Relaxed surfaces of CoNi3 (Pm-3m)

Miller indices refer to the conventional cell with roughly a = 3.5 Å. A slab's termination, or an adsorbate's site, needn't be the most stable one. Unless it was free, the lattice is the bulk crystal's, which may come from another functional.

A (221) slab (18 Co and 54 Ni atoms, net moment 76.4 μB), relaxed in r2SCAN:
72
Lattice="4.9386 0 0 0 14.8159 0 0 0 24.4964" pbc="T T F"
Ni 0 13.93 7.152
Co 2.469 13.929 7.15
Ni 1.237 4.495 7.691
Ni 3.702 4.495 7.691
Ni 1.226 11.912 7.663
Ni 3.712 11.912 7.663
Ni 0 2.476 8.21
Co 2.469 2.495 8.213
Co 0 9.87 8.223
Ni 2.469 9.87 8.236
Ni 1.234 0.449 8.733
Ni 3.705 0.449 8.733
Ni 1.239 7.828 8.766
Ni 3.7 7.828 8.766
Co 2.469 5.8 9.235
Ni 0 5.787 9.314
Co 0 13.17 9.333
Ni 2.469 13.165 9.38
Ni 1.226 3.721 9.934
Ni 3.712 3.721 9.934
Ni 1.242 11.106 9.956
Ni 3.697 11.106 9.956
Co 0 1.649 10.503
Ni 2.469 1.635 10.505
Ni 0 9.04 10.515
Co 2.469 9.026 10.464
Ni 1.236 6.968 11.074
Ni 3.702 6.968 11.074
Ni 1.232 14.402 11.099
Ni 3.707 14.402 11.099
Co 0 4.931 11.661
Ni 2.469 4.933 11.661
Ni 0 12.342 11.687
Co 2.469 12.363 11.687
Ni 1.235 2.881 12.248
Ni 3.704 2.881 12.248
Ni 1.235 10.289 12.248
Ni 3.704 10.289 12.248
Ni 0 0.829 12.835
Co 2.469 0.831 12.835
Co 0 8.215 12.809
Ni 2.469 8.235 12.81
Ni 1.238 6.176 13.397
Ni 3.701 6.176 13.397
Ni 1.233 13.61 13.422
Ni 3.706 13.61 13.422
Ni 0 4.127 13.991
Co 2.469 4.113 13.994
Ni 2.469 11.538 13.981
Co 0 11.552 14.032
Ni 1.227 9.471 14.54
Ni 3.711 9.471 14.54
Ni 1.243 2.041 14.563
Ni 3.696 2.041 14.563
Ni 0 7.413 15.116
Co 2.469 7.408 15.163
Ni 2.469 14.791 15.182
Co 0 14.777 15.262
Ni 1.231 12.749 15.731
Ni 3.708 12.749 15.731
Ni 1.236 5.312 15.764
Ni 3.703 5.312 15.764
Co 0 3.266 16.283
Ni 2.469 3.286 16.286
Ni 0 10.708 16.26
Co 2.469 10.707 16.273
Ni 1.232 1.267 16.806
Ni 3.706 1.267 16.806
Ni 1.243 8.665 16.833
Ni 3.696 8.665 16.833
Co 0 6.649 17.346
Ni 2.469 6.648 17.344
